Relaxed structures: F-43m BP(110) on I-42d CuInS2(110)

6 cells of BP(110) on 2 of CuInS2(110), with [1-1-1] along [1-10]; the film is strained by +0.1% and −0.9% in the plane and +0.2% along its normal. The learned potential PET-MAD placed the film on the substrate, for up to three pairs of terminations. DFT then relaxed up to 6 Å on each side of the interface, with the rest of the substrate held and the rest of the film rigid, and the same atoms of each slab alone.

The interface (84 B, 24 Cu, 24 In, 84 P and 48 S atoms), relaxed in r2SCAN+rVV10:
264
Lattice="4.4591 6.3681 0 -9.0945 6.3681 0 0 0 57.6" pbc="T T F"
S 1.046 3.769 6.7
S -1.272 10.137 6.7
S -1.075 0.843 6.823
S -3.393 7.211 6.823
In -5.427 5.997 7.432
In 1.35 5.997 7.432
Cu -0.854 2.984 7.5
Cu -3.172 9.352 7.5
Cu -4.719 3.312 8.681
Cu 2.058 3.312 8.681
S -2.435 3.916 8.769
In -9.027 6.399 8.849
In -2.251 6.399 8.849
S -4.753 10.284 8.769
S -6.765 7.344 8.989
S 0.012 7.344 8.989
S -5.639 4.064 10.674
S 1.138 4.064 10.674
In -1.183 3.179 10.783
Cu -5.688 6.367 10.783
Cu 1.089 6.367 10.783
In -3.501 9.547 10.783
S -3.504 7.072 10.908
S 3.273 7.072 10.908
S -6.908 7.072 12.62
S -0.131 7.072 12.62
Cu 0 0 12.733
In -4.547 3.184 12.733
In 2.229 3.184 12.733
Cu -2.318 6.368 12.733
S -2.231 4.072 12.846
S -4.549 10.441 12.846
S -1.072 0.888 14.564
S -3.39 7.256 14.564
Cu -1.159 3.184 14.676
In -5.706 6.368 14.676
In 1.071 6.368 14.676
Cu -3.477 9.552 14.676
S 1.028 3.888 14.789
S -1.29 10.256 14.789
S -2.36 3.888 16.507
S -4.678 10.256 16.507
In 0 0 16.62
Cu -4.547 3.184 16.62
Cu 2.23 3.184 16.62
In -2.318 6.368 16.62
S -6.778 7.256 16.733
S -0.001 7.257 16.733
S -5.619 4.072 18.451
S 1.157 4.073 18.451
In -1.159 3.184 18.563
Cu -5.706 6.368 18.563
Cu 1.071 6.368 18.563
In -3.477 9.552 18.563
S -3.519 7.072 18.676
S 3.257 7.072 18.676
S -6.908 7.072 20.394
S -0.131 7.072 20.394
Cu 0 0 20.507
In -4.547 3.184 20.507
In 2.23 3.184 20.507
Cu -2.318 6.368 20.507
S -2.231 4.072 20.62
S -4.549 10.441 20.62
S -1.072 0.888 22.338
S -3.39 7.256 22.338
Cu -1.159 3.184 22.451
In -5.706 6.368 22.451
In 1.071 6.368 22.451
Cu -3.477 9.552 22.451
S 1.028 3.888 22.563
S -1.29 10.256 22.563
Cu -4.37 3.23 24.312
Cu 2.246 3.22 24.34
In -2.278 6.154 24.28
S -4.708 10.328 24.276
In 0.007 0.089 24.419
S -2.174 3.726 24.46
S -6.777 7.341 24.493
S -0.066 7.308 24.473
S -5.655 4.28 25.942
In -3.258 9.386 26.048
S 1.087 4.169 26.067
S -3.419 6.994 26.298
Cu 0.802 6.399 26.361
S 3.076 7.068 26.413
Cu -5.794 6.545 26.462
In -1.075 3.167 26.893
In -6.587 9.876 27.927
S -7.241 7.519 28.018
Cu -1.702 6.613 28.065
S -2.76 4.593 28.152
Cu 4.267 6.416 28.167
In -5.361 4.516 28.407
S -4.175 9.545 28.409
S 0.531 6.69 28.613
P -0.565 3.523 29.825
B -2.47 3.854 29.872
P -2.204 7.751 29.909
B -4.059 8.261 29.915
B 0.477 5.242 30
P -5.155 6.625 29.954
B -7 7.164 29.955
B -1.057 9.289 30.017
P 2.316 4.648 30.099
B 3.542 6.086 30.146
P 0.742 8.686 30.067
P -3.737 12.034 30.084
B -0.209 2.495 31.5
P -2.909 5.033 31.5
B -1.828 6.68 31.53
P 3.094 7.294 31.538
P -7.443 8.285 31.506
P -4.479 9.305 31.545
B -4.773 5.603 31.573
P 0.05 6.17 31.627
B 1.198 7.721 31.638
B -6.348 9.86 31.599
P -1.43 10.363 31.578
B -3.319 10.837 31.568
P -0.627 3.494 33.144
B -2.515 4.018 33.14
B 3.49 6.164 33.141
B -7.064 7.197 33.117
P -3.729 11.974 33.139
P 2.36 4.571 33.171
B 0.468 5.089 33.185
P -5.18 6.658 33.161
P -2.204 7.72 33.154
B -4.08 8.257 33.158
P 0.816 8.806 33.197
B -1.07 9.314 33.18
P -7.457 8.261 34.74
B -0.246 2.433 34.751
P -2.91 5.081 34.753
B -4.799 5.61 34.765
P 0.084 6.147 34.775
B -1.803 6.678 34.763
P 3.099 7.209 34.759
B 1.212 7.735 34.775
P -4.463 9.328 34.755
B -6.344 9.866 34.763
P -1.462 10.384 34.767
B -3.344 10.921 34.759
P -0.64 3.489 36.363
B -2.525 4.023 36.364
P 2.362 4.55 36.363
B 0.477 5.085 36.364
B 3.479 6.146 36.364
P -5.187 6.673 36.363
B -7.072 7.207 36.364
P -2.185 7.734 36.363
B -4.07 8.269 36.364
P 0.817 8.796 36.363
B -1.068 9.33 36.364
P -3.73 11.98 36.363
B -0.251 2.431 37.968
P -2.914 5.081 37.967
B -4.798 5.615 37.968
P 0.088 6.142 37.967
B -1.796 6.677 37.968
P 3.091 7.204 37.967
B 1.206 7.738 37.968
P -7.461 8.265 37.967
P -4.459 9.326 37.967
B -6.344 9.861 37.968
P -1.457 10.388 37.967
B -3.341 10.922 37.968
P -0.64 3.489 39.571
B -2.525 4.023 39.572
P 2.362 4.55 39.571
B 0.477 5.085 39.572
B 3.479 6.146 39.572
P -5.187 6.673 39.571
B -7.072 7.207 39.572
P -2.185 7.734 39.571
B -4.07 8.269 39.572
P 0.817 8.796 39.571
B -1.068 9.33 39.572
P -3.73 11.98 39.571
B -0.251 2.431 41.176
P -2.914 5.081 41.175
B -4.798 5.615 41.176
P 0.088 6.142 41.175
B -1.796 6.677 41.176
P 3.091 7.204 41.175
B 1.206 7.738 41.176
P -7.461 8.265 41.175
P -4.459 9.326 41.175
B -6.344 9.861 41.176
P -1.457 10.388 41.175
B -3.341 10.922 41.176
P -0.64 3.489 42.779
B -2.525 4.023 42.78
P 2.362 4.55 42.779
B 0.477 5.085 42.78
B 3.479 6.146 42.78
P -5.187 6.673 42.779
B -7.072 7.207 42.78
P -2.185 7.734 42.779
B -4.07 8.269 42.78
P 0.817 8.796 42.779
B -1.068 9.33 42.78
P -3.73 11.98 42.779
B -0.251 2.431 44.384
P -2.914 5.081 44.383
B -4.798 5.615 44.384
P 0.088 6.142 44.383
B -1.796 6.677 44.384
P 3.091 7.204 44.383
B 1.206 7.738 44.384
P -7.461 8.265 44.383
P -4.459 9.326 44.383
B -6.344 9.861 44.384
P -1.457 10.388 44.383
B -3.341 10.922 44.384
P -0.64 3.489 45.987
B -2.525 4.023 45.988
P 2.362 4.55 45.987
B 0.477 5.085 45.988
B 3.479 6.146 45.988
P -5.187 6.673 45.987
B -7.072 7.207 45.988
P -2.185 7.734 45.987
B -4.07 8.269 45.988
P 0.817 8.796 45.987
B -1.068 9.33 45.988
P -3.73 11.98 45.987
B -0.251 2.43 47.58
P -2.913 5.078 47.595
B -4.798 5.614 47.58
P 0.089 6.139 47.595
B -1.796 6.676 47.58
P 3.091 7.201 47.595
B 1.206 7.737 47.58
P -7.46 8.262 47.595
P -4.458 9.323 47.595
B -6.343 9.86 47.58
P -1.456 10.385 47.595
B -3.341 10.921 47.58
P -0.65 3.514 49.194
B -2.526 4.025 49.217
P 2.352 4.575 49.194
B 0.476 5.087 49.217
B 3.478 6.148 49.217
P -5.197 6.698 49.194
B -7.073 7.209 49.217
P -2.195 7.759 49.194
B -4.071 8.271 49.217
P 0.807 8.821 49.194
B -1.069 9.332 49.217
P -3.74 12.005 49.194
B -0.176 2.202 50.468
B -4.724 5.386 50.468
B -1.721 6.448 50.468
B 1.281 7.509 50.468
B -6.269 9.632 50.468
B -3.267 10.693 50.468
P -2.906 5.029 50.943
P 0.096 6.09 50.943
P 3.099 7.152 50.943
P -7.453 8.213 50.943
P -4.451 9.274 50.943
P -1.449 10.336 50.943

The strained slab of F-43m BP(110) alone (84 B and 84 P atoms), relaxed in r2SCAN+rVV10:
168
Lattice="4.4591 6.3681 0 -9.0945 6.3681 0 0 0 34.56" pbc="T T F"
P -0.633 3.463 6.706
P 2.369 4.524 6.706
P -5.181 6.647 6.705
P -2.178 7.709 6.705
P 0.824 8.77 6.705
P -3.724 11.954 6.705
B -2.453 3.822 7.186
B 0.55 4.884 7.187
B 3.551 5.945 7.187
B -7.001 7.007 7.186
B -3.998 8.067 7.187
B -0.996 9.13 7.186
B -0.256 2.47 8.444
B -4.803 5.655 8.444
B -1.801 6.716 8.444
B 1.201 7.778 8.445
B -6.347 9.9 8.444
B -3.346 10.962 8.444
P -2.929 5.144 8.453
P 0.073 6.206 8.453
P 3.075 7.266 8.453
P -7.476 8.328 8.452
P -4.473 9.389 8.452
P -1.473 10.451 8.452
P -0.645 3.529 10.052
B -2.529 4.061 10.071
P 2.356 4.59 10.051
B 0.473 5.122 10.071
B 3.474 6.183 10.071
P -5.192 6.713 10.052
B -7.076 7.245 10.071
P -2.191 7.775 10.052
B -4.074 8.306 10.071
P 0.811 8.836 10.053
B -1.073 9.368 10.07
P -3.736 12.02 10.052
B -0.258 2.474 11.663
P -2.921 5.126 11.666
B -4.805 5.659 11.663
P 0.081 6.186 11.665
B -1.803 6.72 11.663
P 3.083 7.248 11.666
B 1.199 7.781 11.663
P -7.468 8.309 11.665
P -4.466 9.371 11.666
B -6.35 9.904 11.663
P -1.464 10.432 11.666
B -3.348 10.965 11.663
P -0.646 3.53 13.266
B -2.531 4.065 13.266
P 2.356 4.592 13.266
B 0.471 5.126 13.266
B 3.473 6.188 13.266
P -5.194 6.714 13.266
B -7.078 7.249 13.266
P -2.191 7.776 13.266
B -4.076 8.31 13.266
P 0.811 8.837 13.266
B -1.074 9.371 13.266
P -3.737 12.021 13.266
B -0.257 2.473 14.87
P -2.92 5.122 14.87
B -4.805 5.657 14.87
P 0.082 6.184 14.87
B -1.802 6.718 14.87
P 3.084 7.245 14.87
B 1.2 7.78 14.87
P -7.467 8.306 14.87
P -4.465 9.368 14.87
B -6.35 9.902 14.87
P -1.463 10.429 14.87
B -3.348 10.963 14.87
P -0.646 3.53 16.474
B -2.531 4.065 16.474
P 2.356 4.592 16.474
B 0.471 5.126 16.474
B 3.473 6.188 16.474
P -5.194 6.714 16.474
B -7.078 7.249 16.474
P -2.191 7.776 16.474
B -4.076 8.31 16.474
P 0.811 8.837 16.474
B -1.074 9.371 16.474
P -3.737 12.021 16.474
B -0.257 2.473 18.078
P -2.92 5.122 18.078
B -4.805 5.657 18.078
P 0.082 6.184 18.078
B -1.802 6.718 18.078
P 3.084 7.245 18.078
B 1.2 7.78 18.078
P -7.467 8.306 18.078
P -4.465 9.368 18.078
B -6.35 9.902 18.078
P -1.463 10.429 18.078
B -3.348 10.963 18.078
P -0.646 3.53 19.682
B -2.531 4.065 19.682
P 2.356 4.592 19.682
B 0.471 5.126 19.682
B 3.473 6.188 19.682
P -5.194 6.714 19.682
B -7.078 7.249 19.682
P -2.191 7.776 19.682
B -4.076 8.31 19.682
P 0.811 8.837 19.682
B -1.074 9.371 19.682
P -3.737 12.021 19.682
B -0.257 2.473 21.286
P -2.92 5.122 21.286
B -4.805 5.657 21.286
P 0.082 6.184 21.286
B -1.802 6.718 21.286
P 3.084 7.245 21.286
B 1.2 7.78 21.286
P -7.467 8.306 21.286
P -4.465 9.368 21.286
B -6.35 9.902 21.286
P -1.463 10.429 21.286
B -3.348 10.963 21.286
P -0.646 3.53 22.89
B -2.531 4.065 22.89
P 2.356 4.592 22.89
B 0.471 5.126 22.89
B 3.473 6.188 22.89
P -5.194 6.714 22.89
B -7.078 7.249 22.89
P -2.191 7.776 22.89
B -4.076 8.31 22.89
P 0.811 8.837 22.89
B -1.074 9.371 22.89
P -3.737 12.021 22.89
B -0.257 2.472 24.483
P -2.919 5.12 24.498
B -4.804 5.656 24.483
P 0.083 6.181 24.498
B -1.802 6.717 24.483
P 3.085 7.242 24.498
B 1.2 7.779 24.483
P -7.466 8.304 24.498
P -4.464 9.365 24.498
B -6.349 9.901 24.483
P -1.462 10.426 24.498
B -3.347 10.963 24.483
P -0.656 3.555 26.097
B -2.532 4.067 26.119
P 2.346 4.617 26.097
B 0.47 5.128 26.119
B 3.472 6.19 26.119
P -5.203 6.739 26.097
B -7.08 7.251 26.119
P -2.201 7.801 26.097
B -4.078 8.312 26.119
P 0.801 8.862 26.097
B -1.075 9.374 26.119
P -3.746 12.046 26.097
B -0.183 2.244 27.371
B -4.73 5.428 27.371
B -1.728 6.489 27.371
B 1.275 7.551 27.371
B -6.275 9.673 27.371
B -3.273 10.735 27.371
P -2.912 5.07 27.845
P 0.09 6.132 27.845
P 3.092 7.193 27.845
P -7.459 8.254 27.845
P -4.457 9.316 27.845
P -1.455 10.377 27.845
